Relaxed surfaces of Ge34Sb5 (P-1)

Miller indices refer to the conventional cell with roughly a = 7.0 Å, b = 8.1 Å, c = 35.5 Å, alpha = 90.0°, beta = 87.7°, gamma = 73.2°. A slab's termination, or an adsorbate's site, needn't be the most stable one. Unless it was free, the lattice is the bulk crystal's, which may come from another functional.

A (001) slab (68 Ge and 10 Sb atoms), relaxed in r2SCAN+rVV10:
78
Lattice="6.9297 0 0 2.325 7.6933 0 0 0 47.2945" pbc="T T F"
Ge 0.753 1.256 6.944
Sb 3.485 1.072 7.094
Sb 4.813 4.941 7.179
Ge 2.838 6.597 7.675
Ge 4.507 2.843 8.785
Ge 5.836 6.786 8.824
Ge 6.829 2.071 9.166
Ge 8.096 6.003 9.358
Ge 8.002 3.815 10.488
Ge 6.836 0.126 10.675
Ge 3.397 3.161 10.927
Ge 4.584 7.109 10.925
Ge 3.438 1.094 12.26
Sb 4.368 5.026 12.537
Ge 6.953 4.283 12.69
Ge 5.711 0.332 12.832
Ge 6.871 2.169 13.971
Ge 8.325 5.881 14.035
Ge 2.243 1.432 14.382
Sb 4.369 6.731 15.525
Sb 3.419 3.501 15.565
Ge 6.969 6.277 16.079
Ge 5.79 2.465 16.167
Ge 5.687 0.359 17.436
Ge 6.887 4.241 17.462
Ge 2.247 3.522 17.936
Ge 3.399 7.381 17.909
Ge 2.254 1.417 19.182
Ge 3.404 5.283 19.19
Ge 4.56 0.721 19.587
Ge 5.715 4.578 19.59
Ge 5.71 2.478 20.867
Ge 6.876 6.32 20.873
Ge 1.086 1.776 21.306
Ge 2.252 5.623 21.317
Ge 2.246 3.523 22.583
Ge 3.408 7.373 22.583
Ge 4.556 2.822 23.008
Ge 5.717 6.673 23.007
Ge 4.548 0.725 24.288
Ge 5.709 4.576 24.287
Ge 6.857 0.024 24.711
Ge 8.018 3.874 24.712
Ge 1.083 1.774 25.977
Ge 2.249 5.622 25.989
Ge 3.389 1.077 26.421
Ge 4.555 4.919 26.428
Ge 4.549 2.82 27.704
Ge 5.704 6.677 27.707
Ge 6.86 2.114 28.105
Ge 8.01 5.98 28.113
Ge 6.866 0.017 29.386
Ge 8.018 3.876 29.359
Ge 3.377 3.156 29.833
Ge 4.577 7.038 29.858
Ge 4.475 4.932 31.128
Ge 3.296 1.121 31.215
Sb 6.846 3.896 31.73
Sb 5.896 0.666 31.77
Ge 8.021 5.966 32.912
Ge 1.939 1.516 33.26
Ge 3.393 5.229 33.323
Ge 4.553 7.066 34.462
Ge 3.312 3.115 34.604
Sb 5.897 2.372 34.757
Ge 6.826 6.303 35.035
Ge 5.68 0.289 36.37
Ge 6.868 4.236 36.368
Ge 3.428 7.272 36.619
Ge 2.263 3.582 36.806
Ge 2.169 1.395 37.937
Ge 3.435 5.327 38.129
Ge 4.428 0.611 38.471
Ge 5.757 4.554 38.509
Ge 0.497 0.8 39.619
Sb 5.452 2.456 40.115
Sb 6.779 6.325 40.2
Ge 2.582 6.142 40.35
